Relaxed surfaces of SiTi15O32 (I-4m2)

Miller indices refer to the conventional cell with roughly a = 7.5 Å, c = 19.1 Å. A slab's termination, or an adsorbate's site, needn't be the most stable one. Unless it was free, the lattice is the bulk crystal's, which may come from another functional.

A (100) slab with H2O added as an adsorbate (2 H, 65 O, 2 Si and 30 Ti atoms), relaxed in r2SCAN+U with the first 36 atoms held:
99
Lattice="7.5281 0 0 0 19.1177 0 0 0 22.2568" pbc="T T F"
O 1.895 3.06 5.931
O 5.63 3.06 5.932
O 7.526 5.248 5.914
O 3.761 5.268 5.964
O 1.901 6.894 5.964
O 5.623 6.893 5.964
O 7.525 9.027 6.087
Ti 1.901 4.858 6.255
Ti 5.62 4.859 6.256
Ti 7.526 7.22 6.294
Ti 3.762 7.377 6.323
O 3.763 9.164 6.266
Ti 1.89 2.405 7.638
Ti 5.638 2.405 7.637
O 1.875 0.405 7.739
O 5.65 0.405 7.738
O 3.762 2.003 7.762
O 7.526 2.032 7.77
Ti 7.524 9.5 7.844
O 3.761 17.3 7.886
O 1.885 4.45 8.003
O 5.638 4.451 8.003
Si 3.76 9.548 7.96
O 1.953 9.796 8.019
O 5.569 9.797 8.019
O 3.761 11.323 7.971
O 7.525 11.435 7.953
O 1.921 13.595 8.006
O 5.6 13.596 8.005
O 7.526 17.369 7.986
O 7.525 7.479 8.072
O 3.761 7.692 8.138
Ti 3.762 19.106 8.12
Ti 7.527 0.062 8.206
Ti 1.888 11.801 8.331
Ti 5.636 11.802 8.332
Ti 3.761 16.706 9.62
O 1.904 2.666 9.683
O 5.62 2.666 9.683
Ti 1.882 14.277 9.705
Ti 5.64 14.278 9.704
O 7.525 14.746 9.731
O 1.882 16.292 9.728
O 5.64 16.292 9.728
Ti 7.525 16.721 9.685
O 3.761 9.362 9.758
O 3.761 14.71 9.768
O 7.526 9.137 9.948
O 3.762 18.729 9.882
Ti 1.844 4.768 10.025
Ti 5.68 4.768 10.025
O 7.526 5.108 9.955
O 3.762 5.184 9.991
O 1.872 6.727 10.037
O 5.651 6.727 10.036
O 7.526 18.926 9.975
Ti 3.762 7.144 10.061
Ti 7.526 7.302 10.136
O 1.847 12.277 10.066
O 5.676 12.278 10.066
Ti 1.876 2.288 11.414
Ti 5.648 2.288 11.414
Ti 3.762 9.61 11.527
O 7.525 17.292 11.631
O 1.811 0.236 11.746
O 5.713 0.236 11.746
O 1.841 4.053 11.747
O 5.682 4.053 11.747
O 3.761 17.004 11.699
Si 7.526 0.04 11.756
O 7.526 1.785 11.756
O 3.762 1.87 11.822
O 3.761 7.809 11.762
O 1.834 14.058 11.779
O 5.688 14.059 11.779
O 7.525 7.621 11.934
O 3.761 11.632 11.879
Ti 3.762 19.082 11.895
O 1.923 9.977 11.99
O 5.6 9.978 11.989
O 7.525 11.59 12.018
Ti 7.526 9.429 12.091
Ti 1.867 11.894 12.063
Ti 5.658 11.895 12.063
Ti 3.761 16.768 13.447
Ti 7.525 17.072 13.438
Ti 1.936 14.331 13.518
Ti 5.585 14.331 13.518
O 7.526 18.815 13.496
O 3.762 18.534 13.689
O 1.957 12.557 13.812
O 5.566 12.557 13.812
O 1.753 16.361 13.759
O 5.769 16.36 13.759
O 7.523 9.431 13.916
O 3.761 14.802 13.911
O 7.525 14.338 14.239
H 7.516 8.589 14.38
H 7.523 13.415 14.543

A (100) slab with H2O added as an adsorbate (2 H, 65 O, 2 Si and 30 Ti atoms), relaxed in r2SCAN+U with the first 36 atoms held:
99
Lattice="7.5281 0 0 0 19.1177 0 0 0 22.2568" pbc="T T F"
O 1.895 3.06 5.931
O 5.63 3.06 5.932
O 7.526 5.248 5.914
O 3.761 5.268 5.964
O 1.901 6.894 5.964
O 5.623 6.893 5.964
O 7.525 9.027 6.087
Ti 1.901 4.858 6.255
Ti 5.62 4.859 6.256
Ti 7.526 7.22 6.294
Ti 3.762 7.377 6.323
O 3.763 9.164 6.266
Ti 1.89 2.405 7.638
Ti 5.638 2.405 7.637
O 1.875 0.405 7.739
O 5.65 0.405 7.738
O 3.762 2.003 7.762
O 7.526 2.032 7.77
Ti 7.524 9.5 7.844
O 3.761 17.3 7.886
O 1.885 4.45 8.003
O 5.638 4.451 8.003
Si 3.76 9.548 7.96
O 1.953 9.796 8.019
O 5.569 9.797 8.019
O 3.761 11.323 7.971
O 7.525 11.435 7.953
O 1.921 13.595 8.006
O 5.6 13.596 8.005
O 7.526 17.369 7.986
O 7.525 7.479 8.072
O 3.761 7.692 8.138
Ti 3.762 19.106 8.12
Ti 7.527 0.062 8.206
Ti 1.888 11.801 8.331
Ti 5.636 11.802 8.332
Ti 3.761 16.713 9.627
O 1.89 2.673 9.688
O 5.633 2.674 9.688
Ti 1.886 14.282 9.705
Ti 5.635 14.28 9.706
O 7.525 14.732 9.743
O 1.882 16.281 9.716
O 5.64 16.281 9.716
Ti 7.524 16.716 9.684
O 3.759 9.36 9.761
O 3.76 14.712 9.758
O 7.527 9.17 9.928
O 3.762 18.743 9.87
Ti 1.866 4.722 10.044
Ti 5.658 4.723 10.045
O 7.526 5.145 9.989
O 3.762 5.173 10.013
O 1.877 6.717 10.038
O 5.648 6.718 10.043
O 7.525 18.912 9.978
Ti 0 7.177 10.135
Ti 3.762 7.151 10.068
O 1.871 12.249 10.063
O 5.651 12.249 10.063
Ti 1.87 2.242 11.42
Ti 5.651 2.241 11.42
Ti 3.759 9.633 11.524
O 7.524 17.247 11.617
O 1.805 0.231 11.739
O 5.717 0.231 11.74
Ti 7.515 9.523 11.734
O 3.76 17.032 11.68
O 7.525 1.759 11.787
O 3.761 1.871 11.803
O 1.836 4.032 11.751
O 5.687 4.032 11.751
O 3.757 7.823 11.765
O 1.875 14.018 11.757
O 5.647 14.017 11.754
Si 7.525 19.104 11.799
O 0.007 7.694 11.89
Ti 3.76 19.055 11.912
O 1.902 9.984 11.982
O 5.62 9.982 11.962
O 3.761 11.613 11.981
O 7.525 11.567 11.976
Ti 1.871 11.966 12.088
Ti 5.652 11.964 12.096
Ti 7.524 16.926 13.429
Ti 1.853 14.402 13.507
Ti 5.665 14.404 13.504
Ti 3.76 16.766 13.456
O 7.526 18.713 13.495
O 3.759 18.571 13.67
O 1.838 12.594 13.821
O 5.675 12.604 13.819
O 7.524 14.816 13.808
O 1.857 16.437 13.786
O 5.662 16.441 13.788
O 3.758 14.791 13.856
O 7.517 9.474 13.983
H 0.427 8.681 14.311
H 0.382 10.241 14.415

A (100) slab with H2O added as an adsorbate (2 H, 65 O, 2 Si and 30 Ti atoms), relaxed in r2SCAN+U with the first 36 atoms held:
99
Lattice="7.5281 0 0 0 19.1177 0 0 0 22.2568" pbc="T T F"
O 1.895 3.06 5.931
O 5.63 3.06 5.932
O 7.526 5.248 5.914
O 3.761 5.268 5.964
O 1.901 6.894 5.964
O 5.623 6.893 5.964
O 7.525 9.027 6.087
Ti 1.901 4.858 6.255
Ti 5.62 4.859 6.256
Ti 7.526 7.22 6.294
Ti 3.762 7.377 6.323
O 3.763 9.164 6.266
Ti 1.89 2.405 7.638
Ti 5.638 2.405 7.637
O 1.875 0.405 7.739
O 5.65 0.405 7.738
O 3.762 2.003 7.762
O 7.526 2.032 7.77
Ti 7.524 9.5 7.844
O 3.761 17.3 7.886
O 1.885 4.45 8.003
O 5.638 4.451 8.003
Si 3.76 9.548 7.96
O 1.953 9.796 8.019
O 5.569 9.797 8.019
O 3.761 11.323 7.971
O 7.525 11.435 7.953
O 1.921 13.595 8.006
O 5.6 13.596 8.005
O 7.526 17.369 7.986
O 7.525 7.479 8.072
O 3.761 7.692 8.138
Ti 3.762 19.106 8.12
Ti 7.527 0.062 8.206
Ti 1.888 11.801 8.331
Ti 5.636 11.802 8.332
Ti 3.759 16.706 9.625
O 1.901 2.675 9.679
Ti 1.886 14.277 9.706
Ti 5.637 14.279 9.706
O 3.761 14.712 9.749
O 7.525 14.73 9.741
O 1.882 16.277 9.715
O 5.642 16.284 9.725
Ti 0 16.714 9.681
O 5.632 2.699 9.756
O 3.761 9.366 9.775
O 7.525 9.192 9.883
O 3.739 18.733 9.864
Ti 1.869 4.721 10.047
O 3.76 5.174 10.015
O 7.523 5.153 9.998
O 1.875 6.718 10.04
O 5.645 6.73 10.026
O 0.028 18.883 9.97
Ti 5.647 4.688 10.052
Ti 3.768 7.149 10.069
Ti 7.516 7.148 10.126
O 1.868 12.24 10.068
O 5.655 12.242 10.068
Ti 1.878 2.232 11.409
Ti 3.76 9.625 11.545
O 5.719 0.202 11.65
Ti 5.665 2.297 11.569
Ti 7.525 9.552 11.63
O 0.015 17.242 11.634
O 1.809 0.228 11.738
O 0.01 1.752 11.741
O 1.834 4.024 11.746
O 1.883 14.023 11.746
O 5.637 14.023 11.746
O 3.752 17.031 11.69
O 3.757 1.872 11.81
O 5.679 4.101 11.782
O 3.763 7.821 11.77
Si 0.009 19.104 11.757
O 7.52 7.751 11.869
Ti 3.806 19.065 11.864
O 1.883 9.98 12.015
O 5.638 9.981 12.014
O 3.76 11.604 12
O 7.525 11.578 12.002
Ti 1.87 11.976 12.119
Ti 5.65 11.975 12.119
Ti 7.518 16.954 13.439
Ti 1.859 14.442 13.488
Ti 5.657 14.442 13.488
Ti 3.754 16.817 13.469
O 7.462 18.778 13.477
O 3.815 18.629 13.656
O 5.786 1.971 13.807
O 1.856 12.655 13.826
O 5.663 12.653 13.826
O 3.756 14.84 13.832
O 7.524 14.873 13.755
O 1.852 16.499 13.821
O 5.663 16.479 13.815
H 6.379 1.199 13.921
H 4.945 1.684 14.182

A (100) slab with H2O added as an adsorbate (2 H, 65 O, 2 Si and 30 Ti atoms), relaxed in r2SCAN+U with the first 36 atoms held:
99
Lattice="7.5281 0 0 0 19.1177 0 0 0 22.2568" pbc="T T F"
O 1.895 3.06 5.931
O 5.63 3.06 5.932
O 7.526 5.248 5.914
O 3.761 5.268 5.964
O 1.901 6.894 5.964
O 5.623 6.893 5.964
O 7.525 9.027 6.087
Ti 1.901 4.858 6.255
Ti 5.62 4.859 6.256
Ti 7.526 7.22 6.294
Ti 3.762 7.377 6.323
O 3.763 9.164 6.266
Ti 1.89 2.405 7.638
Ti 5.638 2.405 7.637
O 1.875 0.405 7.739
O 5.65 0.405 7.738
O 3.762 2.003 7.762
O 7.526 2.032 7.77
Ti 7.524 9.5 7.844
O 3.761 17.3 7.886
O 1.885 4.45 8.003
O 5.638 4.451 8.003
Si 3.76 9.548 7.96
O 1.953 9.796 8.019
O 5.569 9.797 8.019
O 3.761 11.323 7.971
O 7.525 11.435 7.953
O 1.921 13.595 8.006
O 5.6 13.596 8.005
O 7.526 17.369 7.986
O 7.525 7.479 8.072
O 3.761 7.692 8.138
Ti 3.762 19.106 8.12
Ti 7.527 0.062 8.206
Ti 1.888 11.801 8.331
Ti 5.636 11.802 8.332
Ti 3.761 16.71 9.625
O 1.893 2.679 9.686
O 5.627 2.679 9.685
Ti 1.883 14.284 9.704
Ti 5.641 14.283 9.705
O 1.881 16.281 9.719
O 5.643 16.284 9.727
Ti 7.526 16.734 9.711
O 3.761 9.356 9.778
O 3.762 14.715 9.753
O 7.526 14.737 9.754
O 7.526 9.185 9.885
O 3.759 18.75 9.868
Ti 1.872 4.717 10.046
Ti 5.65 4.717 10.046
O 3.761 5.173 10.013
O 7.525 5.152 9.994
O 1.876 6.719 10.037
O 5.646 6.719 10.037
O 7.525 18.905 9.98
Ti 3.761 7.153 10.069
Ti 7.525 7.152 10.125
O 1.868 12.234 10.065
O 5.657 12.234 10.065
Ti 1.866 2.24 11.418
Ti 5.651 2.238 11.417
Ti 3.763 9.619 11.549
Ti 7.527 9.546 11.633
O 1.81 0.243 11.736
O 5.706 0.239 11.727
O 1.833 4.035 11.749
O 5.687 4.034 11.748
O 1.883 14.008 11.743
O 5.646 14.004 11.744
O 3.751 17.041 11.668
O 0.009 17.269 11.66
O 7.522 1.76 11.767
O 3.759 1.88 11.808
O 3.762 7.81 11.77
Si 7.522 19.093 11.796
O 7.526 7.74 11.868
Ti 3.757 19.063 11.905
O 1.886 9.963 12.017
O 5.64 9.962 12.017
O -0.001 11.56 11.99
O 3.763 11.589 11.988
Ti 1.873 11.962 12.111
Ti 5.653 11.962 12.113
Ti 3.767 16.77 13.439
Ti 1.862 14.418 13.486
Ti 5.672 14.418 13.486
Ti 7.522 16.949 13.531
O 7.513 18.775 13.488
O 3.76 18.577 13.67
O 1.861 12.624 13.819
O 5.669 12.622 13.819
O 0.003 14.839 13.776
O 3.768 14.798 13.832
O 1.88 16.445 13.813
O 5.655 16.448 13.761
H 7.442 18.378 15.593
O 0.06 17.426 15.71
H 0.984 17.343 15.97

A (100) slab with NH3 added as an adsorbate (3 H, 1 N, 64 O, 2 Si and 30 Ti atoms), relaxed in r2SCAN+U with the first 36 atoms held:
100
Lattice="7.5281 0 0 0 19.1177 0 0 0 22.2568" pbc="T T F"
O 1.895 3.06 5.931
O 5.63 3.06 5.932
O 7.526 5.248 5.914
O 3.761 5.268 5.964
O 1.901 6.894 5.964
O 5.623 6.893 5.964
O 7.525 9.027 6.087
Ti 1.901 4.858 6.255
Ti 5.62 4.859 6.256
Ti 7.526 7.22 6.294
Ti 3.762 7.377 6.323
O 3.763 9.164 6.266
Ti 1.89 2.405 7.638
Ti 5.638 2.405 7.637
O 1.875 0.405 7.739
O 5.65 0.405 7.738
O 3.762 2.003 7.762
O 7.526 2.032 7.77
Ti 7.524 9.5 7.844
O 3.761 17.3 7.886
O 1.885 4.45 8.003
O 5.638 4.451 8.003
Si 3.76 9.548 7.96
O 1.953 9.796 8.019
O 5.569 9.797 8.019
O 3.761 11.323 7.971
O 7.525 11.435 7.953
O 1.921 13.595 8.006
O 5.6 13.596 8.005
O 7.526 17.369 7.986
O 7.525 7.479 8.072
O 3.761 7.692 8.138
Ti 3.762 19.106 8.12
Ti 7.527 0.062 8.206
Ti 1.888 11.801 8.331
Ti 5.636 11.802 8.332
Ti 3.76 16.711 9.624
O 1.895 2.678 9.686
O 5.628 2.679 9.686
Ti 1.88 14.286 9.703
Ti 5.64 14.287 9.702
O 1.88 16.282 9.72
O 5.641 16.283 9.719
Ti 7.524 16.737 9.72
O 3.761 9.357 9.777
O 3.76 14.715 9.756
O 7.524 14.738 9.756
O 7.525 9.185 9.885
O 3.764 18.748 9.869
Ti 1.872 4.715 10.047
Ti 5.651 4.715 10.047
O 3.762 5.172 10.016
O 7.526 5.152 9.995
O 1.876 6.718 10.038
O 5.647 6.718 10.038
O 7.526 18.909 9.98
Ti 3.762 7.152 10.069
Ti 7.526 7.151 10.125
O 1.869 12.232 10.065
O 5.656 12.232 10.065
Ti 1.868 2.235 11.417
Ti 5.655 2.235 11.417
Ti 3.76 9.619 11.547
Ti 7.524 9.547 11.632
O 1.817 0.239 11.731
O 5.707 0.24 11.731
O 1.834 4.031 11.749
O 5.691 4.032 11.749
O 1.869 14.008 11.741
O 5.647 14.007 11.739
O 3.757 17.04 11.67
O 7.524 17.273 11.658
O 7.526 1.756 11.765
O 3.761 1.88 11.81
O 3.761 7.811 11.771
Si 7.525 19.082 11.792
O 7.525 7.741 11.869
Ti 3.762 19.063 11.908
O 1.884 9.964 12.018
O 5.638 9.963 12.017
O 3.761 11.589 11.991
O 7.525 11.56 11.995
Ti 1.871 11.964 12.111
Ti 5.651 11.963 12.11
Ti 3.756 16.768 13.44
Ti 1.848 14.423 13.482
Ti 5.665 14.422 13.479
O 0.001 18.778 13.487
Ti 7.523 16.968 13.569
O 3.763 18.577 13.676
O 1.858 12.627 13.819
O 5.662 12.628 13.818
O 3.758 14.798 13.831
O 7.523 14.837 13.807
O 1.872 16.447 13.808
O 5.643 16.449 13.79
N 7.527 17.398 15.765
H 0.774 18.034 15.913
H 6.677 17.906 15.983
H 0.09 16.617 16.404

A (100) slab with NH3 added as an adsorbate (3 H, 1 N, 64 O, 2 Si and 30 Ti atoms), relaxed in r2SCAN+U with the first 36 atoms held:
100
Lattice="7.5281 0 0 0 19.1177 0 0 0 22.2568" pbc="T T F"
O 1.895 3.06 5.931
O 5.63 3.06 5.932
O 7.526 5.248 5.914
O 3.761 5.268 5.964
O 1.901 6.894 5.964
O 5.623 6.893 5.964
O 7.525 9.027 6.087
Ti 1.901 4.858 6.255
Ti 5.62 4.859 6.256
Ti 7.526 7.22 6.294
Ti 3.762 7.377 6.323
O 3.763 9.164 6.266
Ti 1.89 2.405 7.638
Ti 5.638 2.405 7.637
O 1.875 0.405 7.739
O 5.65 0.405 7.738
O 3.762 2.003 7.762
O 7.526 2.032 7.77
Ti 7.524 9.5 7.844
O 3.761 17.3 7.886
O 1.885 4.45 8.003
O 5.638 4.451 8.003
Si 3.76 9.548 7.96
O 1.953 9.796 8.019
O 5.569 9.797 8.019
O 3.761 11.323 7.971
O 7.525 11.435 7.953
O 1.921 13.595 8.006
O 5.6 13.596 8.005
O 7.526 17.369 7.986
O 7.525 7.479 8.072
O 3.761 7.692 8.138
Ti 3.762 19.106 8.12
Ti 7.527 0.062 8.206
Ti 1.888 11.801 8.331
Ti 5.636 11.802 8.332
Ti 3.761 16.713 9.627
O 1.89 2.675 9.688
O 5.634 2.675 9.688
Ti 1.886 14.282 9.704
Ti 5.638 14.284 9.703
O 7.526 14.735 9.739
O 1.883 16.282 9.715
O 5.64 16.282 9.715
Ti 7.526 16.716 9.684
O 3.762 9.321 9.823
O 3.762 14.711 9.76
O 7.527 9.184 9.865
O 3.762 18.744 9.871
Ti 1.88 4.726 10.043
Ti 5.641 4.726 10.043
O 3.761 5.169 9.996
O 7.525 5.155 9.999
O 1.875 6.72 10.04
O 5.647 6.72 10.041
O 7.526 18.914 9.979
Ti 3.76 7.189 10.068
Ti 7.524 7.152 10.125
O 1.859 12.252 10.061
O 5.665 12.254 10.061
Ti 1.871 2.244 11.419
Ti 5.653 2.244 11.419
Ti 0.001 9.57 11.604
O 7.526 17.246 11.618
O 1.805 0.233 11.741
O 5.719 0.234 11.74
Ti 3.765 9.584 11.677
O 3.762 17.033 11.68
O 7.526 1.763 11.788
O 3.762 1.872 11.803
O 1.843 4.035 11.75
O 5.679 4.035 11.75
O 3.758 7.756 11.789
O 1.871 14.024 11.755
O 5.656 14.024 11.756
Si 7.526 19.107 11.799
O 7.525 7.764 11.869
O 3.764 11.606 11.934
Ti 3.762 19.057 11.911
O 1.861 9.983 12.005
O 5.669 9.984 11.995
O 0 11.594 11.976
Ti 1.879 11.971 12.087
Ti 5.649 11.972 12.083
Ti 7.526 16.927 13.428
Ti 1.857 14.406 13.505
Ti 5.666 14.404 13.507
Ti 3.762 16.769 13.455
O 7.525 18.713 13.495
O 3.762 18.574 13.67
O 1.896 12.6 13.817
O 5.625 12.595 13.815
O 7.525 14.805 13.82
O 1.857 16.44 13.786
O 5.667 16.439 13.786
O 3.762 14.8 13.861
N 3.783 9.449 13.966
H 4.533 8.833 14.254
H 2.914 9.041 14.287
H 3.904 10.342 14.434

A (100) slab with NH3 added as an adsorbate (3 H, 1 N, 64 O, 2 Si and 30 Ti atoms), relaxed in r2SCAN+U with the first 36 atoms held:
100
Lattice="7.5281 0 0 0 19.1177 0 0 0 22.2568" pbc="T T F"
O 1.895 3.06 5.931
O 5.63 3.06 5.932
O 7.526 5.248 5.914
O 3.761 5.268 5.964
O 1.901 6.894 5.964
O 5.623 6.893 5.964
O 7.525 9.027 6.087
Ti 1.901 4.858 6.255
Ti 5.62 4.859 6.256
Ti 7.526 7.22 6.294
Ti 3.762 7.377 6.323
O 3.763 9.164 6.266
Ti 1.89 2.405 7.638
Ti 5.638 2.405 7.637
O 1.875 0.405 7.739
O 5.65 0.405 7.738
O 3.762 2.003 7.762
O 7.526 2.032 7.77
Ti 7.524 9.5 7.844
O 3.761 17.3 7.886
O 1.885 4.45 8.003
O 5.638 4.451 8.003
Si 3.76 9.548 7.96
O 1.953 9.796 8.019
O 5.569 9.797 8.019
O 3.761 11.323 7.971
O 7.525 11.435 7.953
O 1.921 13.595 8.006
O 5.6 13.596 8.005
O 7.526 17.369 7.986
O 7.525 7.479 8.072
O 3.761 7.692 8.138
Ti 3.762 19.106 8.12
Ti 7.527 0.062 8.206
Ti 1.888 11.801 8.331
Ti 5.636 11.802 8.332
Ti 3.762 16.706 9.623
O 1.893 2.702 9.745
O 5.629 2.677 9.671
Ti 1.885 14.277 9.708
Ti 5.637 14.276 9.707
O 7.525 14.728 9.744
O 1.881 16.279 9.719
O 5.641 16.276 9.715
Ti 7.524 16.713 9.681
O 3.761 9.366 9.776
O 3.761 14.709 9.755
O 7.526 9.19 9.883
O 3.773 18.732 9.866
Ti 5.655 4.721 10.044
O 3.765 5.171 10.019
O 7.526 5.151 9.998
O 1.877 6.728 10.023
O 5.648 6.715 10.038
O 7.512 18.887 9.975
Ti 1.875 4.677 10.052
Ti 0.009 7.144 10.121
Ti 3.753 7.143 10.066
O 1.869 12.238 10.067
O 5.656 12.238 10.067
Ti 5.651 2.227 11.396
Ti 3.762 9.619 11.544
Ti 1.867 2.277 11.57
Ti 7.526 9.546 11.629
O 7.52 17.239 11.628
O 1.806 0.217 11.695
O 5.717 0.217 11.733
O 5.693 4.015 11.749
O 3.764 17.027 11.686
O 7.51 1.749 11.752
O 3.779 1.862 11.789
O 1.837 4.102 11.778
O 3.759 7.813 11.768
O 1.881 14.017 11.751
O 5.642 14.017 11.75
Si 7.522 19.099 11.773
O 0.003 7.745 11.868
Ti 3.743 19.056 11.878
O 1.885 9.972 12.017
O 5.639 9.971 12.017
O 3.763 11.597 11.994
O 7.526 11.569 11.998
Ti 1.873 11.967 12.117
Ti 5.652 11.967 12.117
Ti 0.001 16.938 13.434
Ti 1.862 14.427 13.494
Ti 5.663 14.428 13.495
Ti 3.765 16.797 13.464
O 0.027 18.748 13.488
O 3.734 18.608 13.661
N 1.774 2.17 13.839
O 1.863 12.635 13.826
O 5.663 12.636 13.826
O 3.763 14.823 13.842
O 7.525 14.85 13.776
O 1.859 16.466 13.811
O 5.667 16.475 13.812
H 1.229 1.346 14.092
H 1.314 2.995 14.207
H 2.682 2.091 14.282

A (100) slab with NH3 added as an adsorbate (3 H, 1 N, 64 O, 2 Si and 30 Ti atoms), relaxed in r2SCAN+U with the first 36 atoms held:
100
Lattice="7.5281 0 0 0 19.1177 0 0 0 22.2568" pbc="T T F"
O 1.895 3.06 5.931
O 5.63 3.06 5.932
O 7.526 5.248 5.914
O 3.761 5.268 5.964
O 1.901 6.894 5.964
O 5.623 6.893 5.964
O 7.525 9.027 6.087
Ti 1.901 4.858 6.255
Ti 5.62 4.859 6.256
Ti 7.526 7.22 6.294
Ti 3.762 7.377 6.323
O 3.763 9.164 6.266
Ti 1.89 2.405 7.638
Ti 5.638 2.405 7.637
O 1.875 0.405 7.739
O 5.65 0.405 7.738
O 3.762 2.003 7.762
O 7.526 2.032 7.77
Ti 7.524 9.5 7.844
O 3.761 17.3 7.886
O 1.885 4.45 8.003
O 5.638 4.451 8.003
Si 3.76 9.548 7.96
O 1.953 9.796 8.019
O 5.569 9.797 8.019
O 3.761 11.323 7.971
O 7.525 11.435 7.953
O 1.921 13.595 8.006
O 5.6 13.596 8.005
O 7.526 17.369 7.986
O 7.525 7.479 8.072
O 3.761 7.692 8.138
Ti 3.762 19.106 8.12
Ti 7.527 0.062 8.206
Ti 1.888 11.801 8.331
Ti 5.636 11.802 8.332
Ti 3.762 16.713 9.627
O 1.891 2.673 9.688
O 5.632 2.673 9.688
Ti 1.887 14.282 9.704
Ti 5.635 14.282 9.705
O 7.526 14.731 9.744
O 1.883 16.281 9.715
O 5.64 16.281 9.715
Ti 7.526 16.715 9.684
O 3.762 9.364 9.764
O 3.761 14.713 9.758
O 7.525 9.166 9.931
O 3.762 18.743 9.871
Ti 1.862 4.725 10.043
Ti 5.66 4.725 10.043
O 7.525 5.143 9.984
O 3.761 5.174 10.013
O 1.877 6.718 10.041
O 5.645 6.718 10.042
O 7.526 18.911 9.979
Ti 3.76 7.149 10.069
Ti 7.525 7.189 10.133
O 1.878 12.25 10.062
O 5.646 12.249 10.063
Ti 1.871 2.243 11.42
Ti 5.651 2.243 11.419
Ti 3.764 9.634 11.527
O 7.525 17.243 11.618
O 1.805 0.231 11.74
O 5.718 0.231 11.741
O 3.761 17.031 11.68
O 7.525 1.76 11.787
O 3.761 1.871 11.806
O 1.835 4.033 11.751
O 5.687 4.033 11.751
O 3.761 7.825 11.77
Ti 0 9.517 11.762
O 1.878 14.019 11.757
O 5.647 14.019 11.756
Si 7.525 19.106 11.799
O 7.525 7.684 11.89
O 7.527 11.572 11.942
Ti 3.761 19.054 11.912
O 1.907 9.978 12.006
O 5.62 9.977 12.012
O 3.763 11.614 11.972
Ti 1.869 11.966 12.087
Ti 5.656 11.966 12.089
Ti 7.525 16.926 13.427
Ti 1.854 14.402 13.506
Ti 5.667 14.403 13.505
Ti 3.761 16.765 13.455
O 7.526 18.713 13.495
O 3.761 18.569 13.67
O 1.83 12.594 13.817
O 5.688 12.597 13.818
O 7.525 14.817 13.813
O 1.858 16.437 13.787
O 5.663 16.437 13.787
O 3.76 14.787 13.858
N 0.008 9.472 14.042
H 0.776 8.896 14.365
H 6.674 9.054 14.374
H 0.096 10.391 14.466

A (100) slab (64 O, 2 Si and 30 Ti atoms), relaxed in r2SCAN+U with the first 36 atoms held:
96
Lattice="7.5281 0 0 0 19.1177 0 0 0 22.2568" pbc="T T F"
O 1.895 3.06 5.931
O 5.63 3.06 5.932
O 7.526 5.248 5.914
O 3.761 5.268 5.964
O 1.901 6.894 5.964
O 5.623 6.893 5.964
O 7.525 9.027 6.087
Ti 1.901 4.858 6.255
Ti 5.62 4.859 6.256
Ti 7.526 7.22 6.294
Ti 3.762 7.377 6.323
O 3.763 9.164 6.266
Ti 1.89 2.405 7.638
Ti 5.638 2.405 7.637
O 1.875 0.405 7.739
O 5.65 0.405 7.738
O 3.762 2.003 7.762
O 7.526 2.032 7.77
Ti 7.524 9.5 7.844
O 3.761 17.3 7.886
O 1.885 4.45 8.003
O 5.638 4.451 8.003
Si 3.76 9.548 7.96
O 1.953 9.796 8.019
O 5.569 9.797 8.019
O 3.761 11.323 7.971
O 7.525 11.435 7.953
O 1.921 13.595 8.006
O 5.6 13.596 8.005
O 7.526 17.369 7.986
O 7.525 7.479 8.072
O 3.761 7.692 8.138
Ti 3.762 19.106 8.12
Ti 7.527 0.062 8.206
Ti 1.888 11.801 8.331
Ti 5.636 11.802 8.332
Ti 3.761 16.711 9.627
O 1.89 2.678 9.687
O 5.633 2.677 9.69
Ti 1.886 14.277 9.709
Ti 5.635 14.277 9.708
O 7.525 14.731 9.744
O 1.882 16.278 9.719
O 5.64 16.278 9.717
Ti 7.525 16.713 9.685
O 3.761 9.358 9.778
O 3.761 14.71 9.759
O 7.525 9.186 9.885
O 3.763 18.744 9.869
Ti 1.872 4.718 10.046
Ti 5.651 4.718 10.047
O 3.761 5.173 10.012
O 7.525 5.152 9.996
O 1.876 6.719 10.036
O 5.647 6.719 10.038
O 7.526 18.915 9.978
Ti 3.761 7.154 10.07
Ti 7.525 7.153 10.127
O 1.868 12.236 10.065
O 5.655 12.237 10.066
Ti 1.871 2.242 11.421
Ti 5.652 2.243 11.423
Ti 3.761 9.621 11.549
Ti 7.525 9.549 11.635
O 7.524 17.25 11.618
O 1.805 0.236 11.732
O 5.718 0.238 11.735
O 1.837 4.035 11.747
O 5.685 4.036 11.75
O 3.762 17.037 11.683
O 7.527 1.764 11.784
O 3.761 1.875 11.8
O 3.761 7.811 11.769
O 1.876 14.009 11.752
O 5.646 14.009 11.752
Si 7.523 19.107 11.796
O 7.526 7.742 11.868
Ti 3.759 19.058 11.91
O 1.884 9.965 12.016
O 5.638 9.965 12.017
O 3.761 11.591 11.986
O 7.525 11.563 11.993
Ti 1.872 11.965 12.118
Ti 5.651 11.965 12.118
Ti 7.526 16.937 13.433
Ti 1.857 14.418 13.499
Ti 5.666 14.418 13.499
Ti 3.762 16.779 13.462
O 7.527 18.725 13.489
O 3.759 18.587 13.666
O 1.864 12.621 13.824
O 5.659 12.621 13.824
O 3.762 14.808 13.841
O 7.526 14.829 13.786
O 1.859 16.453 13.793
O 5.665 16.454 13.794
